Relaxed point defects in Hg4SeS3 (P-43m)

Each is one defect in a periodic cell, named by the atoms that it adds and removes. Nearby atoms may have rearranged, and its site needn't be the most stable one. Unless it was free, the lattice is the bulk crystal's, which may come from another functional.

Se in place of one Hg atom (Hg23S18Se7, charge +2), loosely relaxed in r2SCAN:
48
Lattice="-5.9918 -5.9918 5.9918 -5.9918 5.9918 5.9918 -5.9918 0 -11.9837" pbc="T T T"
Hg -7.549 -1.523 -10.31
Hg -7.687 1.307 -7.328
S -9.175 -2.989 -6.022
Se -11.922 0.069 -5.953
S -8.923 3.055 -5.983
Se -5.984 -0.085 -5.947
Se -11.791 -5.71 -5.832
Se -10.464 -4.248 -4.492
Hg -7.517 -1.573 -4.359
Hg -4.441 1.479 -4.411
Hg -10.404 1.66 -4.426
S -11.925 -3.085 -3.253
S -9.012 0.004 -3.028
S -2.947 -0.038 -2.959
S -5.97 2.911 -2.984
S -11.974 3.032 -2.938
Hg -16.29 -1.538 -1.603
Hg -4.501 -1.528 -1.552
Hg -13.406 1.406 -1.608
Hg -10.335 -1.555 -1.527
Hg -7.515 1.487 -1.528
Hg -10.366 4.394 -1.418
S -9.003 -3.086 -0.018
Se -11.943 -0.062 -0.023
Se -5.994 -0.028 0.026
S -8.931 2.914 0.069
Hg -7.602 -1.538 1.477
Hg -7.508 4.464 1.509
Hg -13.43 -1.502 1.628
Hg -10.426 1.499 1.556
Hg -4.639 1.634 1.563
S -6.003 -3.033 2.902
S -3.052 0.06 2.948
S -8.983 -0.041 3.029
S -11.99 2.934 3.012
S -14.916 -0.184 3.112
S -6.013 3.082 3.117
Hg -4.686 -1.424 4.274
Hg -7.619 -4.323 4.355
Hg -10.517 -1.545 4.436
Hg -13.529 1.443 4.451
Hg -7.541 1.47 4.463
S -9.046 -3.04 5.993
Se -11.934 -0.003 6.025
S -8.863 3.114 5.958
Hg -7.672 -1.412 7.293
Hg -10.379 1.643 7.357
S -8.992 0.052 8.931

Hg in place of one S atom (Hg25S17Se6, charge -2), loosely relaxed in r2SCAN:
48
Lattice="-5.9918 -5.9918 5.9918 -5.9918 5.9918 5.9918 -5.9918 0 -11.9837" pbc="T T T"
Hg -7.52 -1.346 -10.446
S -8.903 0.075 -8.84
Hg -10.372 -1.541 -7.532
S -8.769 -2.99 -6.147
Se -5.986 0.069 -6.071
Se -12.036 -0.111 -5.934
S -9.216 2.971 -5.837
Hg -7.528 -1.328 -4.519
Hg -4.342 1.35 -4.438
Hg -10.43 1.349 -4.292
Hg -12.631 -3.544 -4.138
Hg -9.819 -3.855 -3.938
S -6.098 2.864 -3.195
S -11.995 2.994 -3.069
S -2.924 -0.11 -2.903
S -9.071 -0.201 -2.847
Hg -10.709 -2.355 -1.778
Hg -7.619 1.508 -1.641
Hg -10.506 4.475 -1.591
Hg -4.543 -1.609 -1.541
Hg -13.306 1.433 -1.518
Hg -7.398 -4.469 -1.36
Hg -13.186 -3.607 -1.34
Se -11.784 -0.215 -0.151
Se -6.02 0.004 -0.027
S -9.015 2.983 -0.043
S -8.888 -3.07 0.147
Se -17.795 0.083 0.107
Hg -13.575 -1.416 1.357
Hg -10.578 1.518 1.429
Hg -7.545 4.417 1.477
Hg -7.565 -1.442 1.58
Hg -4.359 1.363 1.569
S -6.039 2.871 2.927
S -9.05 0.069 3.016
S -12.037 2.972 2.954
S -6.052 -2.954 3.07
S -14.792 -0.08 3.102
Hg -10.684 -1.567 4.141
Hg -7.517 1.519 4.548
Hg -4.695 4.317 4.505
Hg -7.456 -4.524 4.598
S -9.265 -3.049 5.76
S -8.976 3.032 6.045
Se -11.843 -0.071 6.065
Hg -8.158 -1.26 7.228
Hg -10.475 1.671 7.62
S -9.108 0.014 9.103

Hg in place of one S atom (Hg25S17Se6, charge -4), relaxed in r2SCAN:
48
Lattice="-5.9918 -5.9918 5.9918 -5.9918 5.9918 5.9918 -5.9918 0 -11.9837" pbc="T T T"
Hg -7.48 -1.358 -10.436
Hg -7.099 1.997 -7.48
S -8.96 -2.97 -6.039
Se -5.955 -0.089 -5.982
S -9.095 2.95 -5.936
Hg -7.658 -1.388 -4.49
Hg -10.513 1.389 -4.518
Hg -4.409 1.422 -4.452
Hg -13.038 -3.598 -4.264
Hg -10.254 -4.036 -3.917
Hg -12.701 -0.926 -3.384
S -12.023 2.964 -3.055
S -6.101 -2.97 -2.986
S -2.991 -0.149 -3.005
S -9.071 -0.032 -2.905
Hg -10.767 -2.204 -1.828
Hg -7.553 1.568 -1.707
Hg -10.467 4.353 -1.558
Hg -4.559 -1.579 -1.494
Hg -7.518 -4.492 -1.442
Hg -13.495 1.527 -1.438
S -9.007 -3.023 0.038
Se -11.864 -0.07 -0.032
Se -17.834 0.012 -0.001
Se -6.115 -0.016 -0.043
S -8.994 2.907 0
Hg -13.581 -1.472 1.377
Hg -4.391 1.384 1.422
Hg -7.512 4.413 1.436
Hg -7.669 -1.496 1.576
Hg -10.614 1.54 1.561
S -5.949 2.948 2.842
S -11.982 -3.018 2.874
S -6.093 -3.006 2.943
S -3.055 -0.047 3.033
S -9.035 0.094 3.023
S -14.88 -0.131 3.08
Hg -7.481 -4.594 4.416
Hg -10.429 -1.607 4.371
Hg -4.502 -1.569 4.434
Hg -7.42 1.615 4.448
Hg -4.502 4.383 4.441
S -9.024 -3.084 5.855
Se -6.129 -0.086 5.909
Se -11.907 -0.033 5.982
S -8.96 3.05 5.961
Hg -10.414 1.62 7.5
S -9.153 0.122 9.061

Hg in place of one S atom (Hg25S17Se6, charge -3, atomic moments summing to 0.7 μB), relaxed in r2SCAN:
48
Lattice="-5.9918 -5.9918 5.9918 -5.9918 5.9918 5.9918 -5.9918 0 -11.9837" pbc="T T T"
Hg -7.483 -1.397 -10.432
Hg -7.608 1.712 -7.592
Se -5.962 0.076 -6.15
S -8.935 -2.942 -5.985
S -9.072 3.039 -5.941
Hg -7.534 -1.328 -4.569
Hg -10.47 1.429 -4.52
Hg -13.052 -3.65 -4.21
Hg -10.29 -4.157 -3.987
Hg -12.919 -1.042 -3.081
S -3.017 -0.115 -3.084
S -6.076 -2.931 -3.022
S -8.964 0.031 -2.988
S -11.997 2.971 -3.043
Hg -10.571 -2.101 -2.093
Hg -7.542 1.603 -1.61
Hg -10.429 4.417 -1.618
Hg -7.487 -4.471 -1.471
Hg -4.488 -1.573 -1.538
Hg -13.409 1.589 -1.334
S -9.035 -2.979 -0.073
Se -11.734 -0.058 -0.073
Se -6.095 -0.054 -0.07
Se -17.86 0.014 0.012
S -9.01 2.974 -0.005
Hg -13.41 -1.456 1.371
Hg -4.435 1.382 1.41
Hg -7.464 4.412 1.443
Hg -10.416 -4.476 1.488
Hg -7.668 -1.533 1.528
Hg -10.57 1.555 1.588
S -11.948 -3.003 2.934
S -6.001 2.87 2.896
S -6.122 -3.019 2.961
S -3.192 -0.185 3.016
S -14.816 -0.109 3.013
S -8.996 0.067 3.02
Hg -7.54 -4.631 4.396
Hg -10.381 -1.584 4.426
Hg -4.6 4.382 4.387
Hg -7.412 1.461 4.543
Hg -4.629 -1.628 4.558
S -8.983 -3.098 5.918
S -8.939 3.037 5.948
Se -11.891 -0.003 5.995
Se -6.154 -0.158 6.141
Hg -10.402 1.668 7.508
S -9.186 0.213 9.172

Hg in place of one Se atom (Hg25S18Se5, charge -2), relaxed in r2SCAN:
48
Lattice="-5.9918 -5.9918 5.9918 -5.9918 5.9918 5.9918 -5.9918 0 -11.9837" pbc="T T T"
Hg -6.817 -0.496 -9.884
S -9.145 0.006 -8.819
Hg -7.631 1.744 -7.539
Hg -10.462 -1.636 -7.4
Se -6.113 -0.083 -6.143
S -9.078 -3.173 -5.911
S -9.008 3.076 -5.949
Hg -10.636 -5.035 -4.733
Hg -4.595 1.469 -4.689
Hg -7.62 -1.573 -4.539
Hg -10.512 1.593 -4.531
Hg -13.398 -1.607 -4.409
S -3.133 -0.027 -3.2
S -11.881 -3.117 -3.052
S -14.854 0.002 -3.095
S -9.02 -0.004 -3.057
S -5.926 2.902 -2.981
S -11.932 3.025 -2.968
Hg -4.491 -1.621 -1.62
Hg -10.516 -1.531 -1.625
Hg -7.543 1.463 -1.568
Hg -13.52 1.642 -1.608
Hg -7.532 -4.441 -1.533
Hg -10.322 4.361 -1.458
Hg -16.297 -0.654 -0.997
S -9.015 -2.978 -0.039
Se -5.974 -0.058 -0.037
Se -12.041 -0.047 -0.042
S -8.911 2.9 0.076
Hg -7.492 -1.59 1.514
Hg -10.48 1.417 1.492
Hg -13.469 -1.597 1.622
Hg -4.55 1.487 1.631
Hg -7.397 4.401 1.6
S -12.023 2.95 2.907
S -5.96 -3.09 2.969
S -8.994 -0.095 2.98
S -14.89 -0.079 3.089
S -5.903 3.043 3.089
Hg -7.757 -4.307 4.219
Hg -7.55 1.554 4.348
Hg -10.454 -1.582 4.521
Hg -7.15 5.132 5.294
S -8.966 3.025 5.907
S -8.984 -3.072 6.034
Se -11.967 0.003 5.996
Se -6.043 -0.002 5.958
Hg -10.278 1.513 7.431

Hg in place of one Se atom (Hg25S18Se5, charge -4), relaxed in r2SCAN:
48
Lattice="-5.9918 -5.9918 5.9918 -5.9918 5.9918 5.9918 -5.9918 0 -11.9837" pbc="T T T"
Hg -6.788 -0.819 -10.129
Hg -7.614 1.63 -7.607
Se -5.995 0.003 -6.098
S -9.029 -3.026 -5.997
S -8.925 2.926 -5.897
Hg -10.723 -4.963 -4.818
Hg -7.53 -1.552 -4.626
Hg -10.439 1.434 -4.507
Hg -4.415 1.44 -4.483
S -11.971 -3.032 -3.033
S -8.972 -0.109 -3.017
S -3.052 -0.08 -3.032
S -5.954 2.945 -3.003
S -11.868 2.853 -2.939
Hg -4.575 -1.678 -1.693
Hg -10.574 -1.561 -1.575
Hg -7.52 1.457 -1.606
Hg -13.611 1.626 -1.622
Hg -7.65 -4.488 -1.509
Hg -10.394 4.391 -1.52
Hg -16.411 -0.977 -0.896
Se -5.976 -0.051 -0.088
S -9.049 -2.952 -0.017
Se -12.064 -0.007 -0.035
S -8.95 2.899 -0.015
Hg -7.512 -1.517 1.517
Hg -10.46 1.45 1.486
Hg -4.486 1.531 1.539
Hg -13.485 -1.563 1.602
Hg -7.507 4.404 1.567
S -5.991 -3.002 2.834
S -12.106 2.881 2.883
S -14.997 -0.024 2.979
S -9.026 -0.045 2.977
S -3.106 0.021 3.047
S -5.963 2.976 2.972
Hg -4.51 -1.575 4.403
Hg -7.522 1.599 4.406
Hg -10.507 -1.52 4.522
Hg -7.25 5.249 5.049
Hg -6.594 -3.966 5.351
S -9.052 2.987 5.87
S -9.09 -2.985 5.979
Se -12.052 0.033 6.003
Se -6.066 -0.036 5.963
Hg -10.336 1.569 7.476
Hg -7.604 -1.574 7.568
S -8.992 0.01 8.952

Hg in place of one Se atom (Hg25S18Se5, charge -1, atomic moments summing to 0.7 μB), relaxed in r2SCAN:
48
Lattice="-5.9918 -5.9918 5.9918 -5.9918 5.9918 5.9918 -5.9918 0 -11.9837" pbc="T T T"
Hg -6.652 -0.571 -9.889
S -9.012 -0.038 -8.909
Hg -7.655 1.739 -7.536
Hg -10.455 -1.57 -7.443
Se -6.143 -0.091 -6.124
S -9.14 -3.178 -5.921
S -8.995 3.083 -5.883
Hg -10.676 -4.943 -4.794
Hg -4.597 1.461 -4.68
Hg -7.616 -1.602 -4.5
Hg -10.555 1.568 -4.522
Hg -13.458 -1.556 -4.368
S -3.115 -0.047 -3.188
S -9.042 -0.01 -3.065
S -11.941 -3.07 -3.029
S -14.942 0.044 -3.011
S -5.933 2.901 -2.983
S -11.917 3.043 -2.932
Hg -4.533 -1.6 -1.59
Hg -10.501 -1.549 -1.608
Hg -7.565 1.462 -1.592
Hg -13.521 1.667 -1.576
Hg -7.521 -4.457 -1.519
Hg -10.276 4.425 -1.417
Hg -16.323 -0.972 -1.073
Se -12.027 -0.019 -0.055
S -9.018 -2.996 -0.033
Se -5.996 -0.037 -0.028
S -8.899 2.914 0.074
Hg -7.514 -1.583 1.506
Hg -10.47 1.448 1.491
Hg -4.48 1.463 1.593
Hg -7.365 4.394 1.586
Hg -13.406 -1.505 1.669
S -12.022 2.944 2.918
S -5.972 -3.055 2.986
S -9.016 -0.096 2.97
S -14.915 -0.032 3.066
S -5.88 2.979 3.054
Hg -7.779 -4.319 4.195
Hg -7.571 1.536 4.318
Hg -10.462 -1.59 4.515
Hg -7.129 5.055 5.239
S -8.945 3.041 5.897
S -8.957 -3.058 6.027
Se -11.939 0.012 6.006
Se -6.068 -0.003 5.959
Hg -10.314 1.583 7.448

Hg in place of one Se atom (Hg25S18Se5, charge -3, atomic moments summing to 0.7 μB), relaxed in r2SCAN:
48
Lattice="-5.9918 -5.9918 5.9918 -5.9918 5.9918 5.9918 -5.9918 0 -11.9837" pbc="T T T"
Hg -6.943 -0.78 -10.164
S -9.073 0.089 -8.875
Hg -10.42 -1.529 -7.5
Hg -7.569 1.709 -7.531
Se -6.003 0.012 -6.059
S -9.023 -3.047 -5.972
S -8.987 3.039 -5.941
Hg -10.738 -4.988 -4.884
Hg -7.57 -1.515 -4.583
Hg -4.407 1.45 -4.46
Hg -10.439 1.514 -4.518
Hg -13.482 -1.556 -4.347
S -11.902 -3.066 -3.026
S -3.043 -0.11 -3.015
S -14.916 0.039 -3.039
S -8.999 -0.041 -3.016
S -11.919 2.997 -3.018
S -5.948 2.951 -2.984
Hg -4.603 -1.713 -1.714
Hg -7.651 -4.513 -1.557
Hg -10.531 -1.555 -1.56
Hg -7.499 1.459 -1.563
Hg -13.564 1.685 -1.626
Hg -10.399 4.422 -1.507
Hg -16.493 -0.944 -1.09
Se -5.987 -0.11 -0.063
Se -12.068 -0.007 -0.06
S -9.016 -2.986 -0.01
S -8.978 2.903 -0.025
Hg -10.462 1.42 1.476
Hg -4.498 1.488 1.501
Hg -13.479 -1.57 1.602
Hg -7.501 -1.6 1.569
Hg -7.511 4.379 1.55
S -15.046 -0.019 2.925
S -12.123 2.863 2.853
S -5.954 2.949 2.945
S -5.941 -3.029 2.962
S -9.008 -0.067 2.967
Hg -7.527 1.587 4.393
Hg -10.441 -1.548 4.526
Hg -7.321 5.145 5.049
Hg -6.661 -4.02 5.323
S -9.097 2.935 5.867
S -9 -2.993 6.029
Se -12.058 -0.01 5.973
Se -6.046 -0.011 5.975
Hg -10.383 1.503 7.474

Hg in place of one S atom (Hg49S35Se12, charge +2), relaxed in r2SCAN:
96
Lattice="5.9918 11.9837 5.9918 5.9918 5.9918 -11.9837 -5.9918 11.9837 -5.9918" pbc="T T T"
S 3.005 11.993 -14.967
Hg 1.507 16.393 -13.551
Hg 4.472 13.506 -13.496
Hg 1.946 22.764 -13.195
Se 5.948 6.013 -11.96
Se -0.007 11.983 -11.975
S 2.998 14.991 -11.995
Se 0.044 18.003 -11.996
S 3.056 20.933 -11.94
Hg 4.059 10.779 -10.782
Hg 1.487 13.582 -10.478
Hg -1.492 16.447 -10.457
Hg 4.443 16.451 -10.466
Hg 7.512 13.573 -10.425
Hg 1.523 19.54 -10.384
Hg 4.518 22.458 -10.378
Hg 5.991 8.97 -8.98
S -3.012 11.997 -8.973
S 0.021 15.028 -8.971
S 5.998 15.021 -8.988
S 3.003 17.984 -8.997
S 5.996 20.931 -8.985
S 2.992 23.982 -8.995
S 5.992 26.924 -8.985
S 2.942 12.031 -8.948
S 0.007 20.981 -8.944
Hg -1.484 13.502 -7.592
Hg 4.485 13.569 -7.552
Hg 7.465 22.46 -7.587
Hg 1.446 10.446 -7.536
Hg 1.583 16.469 -7.498
Hg 7.551 16.462 -7.515
Hg 4.445 19.501 -7.503
Hg 1.556 22.464 -7.503
Hg 4.436 25.485 -7.499
Hg 4.053 7.202 -7.208
S 3.01 3.035 -5.996
Se 0.01 6.005 -6.005
S -3.015 9.018 -5.99
S 2.944 9.037 -5.958
Se -0.017 12.002 -5.972
Se 5.956 11.97 -6.003
S -2.942 15.036 -6.027
S 3.009 14.972 -5.995
S 8.988 14.983 -5.987
Se 0.021 17.995 -5.996
Se 5.983 17.963 -5.998
S 8.937 20.932 -6.035
S 3 20.982 -5.995
Hg -4.053 13.202 -4.782
Hg -1.474 10.367 -4.462
Hg 1.559 13.506 -4.467
Hg 7.508 13.516 -4.466
Hg 4.438 16.457 -4.459
Hg 1.556 19.507 -4.462
Hg 4.421 22.451 -4.46
Hg 1.491 7.501 -4.396
Hg 4.481 10.417 -4.399
Hg -1.44 16.431 -4.449
Hg 10.468 16.379 -4.426
Hg 7.445 19.525 -4.449
S 3.019 5.995 -3.004
S -2.937 11.949 -2.954
S 3.008 11.983 -3.003
S 0.045 14.982 -2.991
S 5.953 14.953 -3.025
S 8.928 17.938 -3.04
S -2.927 18.025 -3.038
S 2.997 17.987 -2.992
S 0.018 20.995 -3.023
S 5.952 20.98 -2.993
S 0.021 8.992 -2.94
Hg 1.53 4.433 -1.614
Hg 4.451 7.515 -1.516
Hg 1.575 10.477 -1.504
Hg -1.453 13.527 -1.541
Hg 4.443 13.5 -1.518
Hg 7.447 16.36 -1.542
Hg 1.56 16.458 -1.514
Hg 4.423 19.509 -1.507
Hg -1.468 19.582 -1.518
Hg 1.49 22.443 -1.534
Se 0.054 5.977 0.01
S 3.005 8.986 0.012
Se 0.018 11.979 0.014
Se 5.998 11.998 0.004
S 3 14.986 0.004
Se 0.005 17.978 0.002
Hg 4.455 10.468 1.522
Hg 1.564 13.507 1.526
Hg 7.562 13.518 1.501
Hg 4.443 16.473 1.508
Hg 1.557 19.49 1.516
S 5.996 14.993 2.949
S 3.014 11.99 3.006
Hg 4.491 13.551 4.398
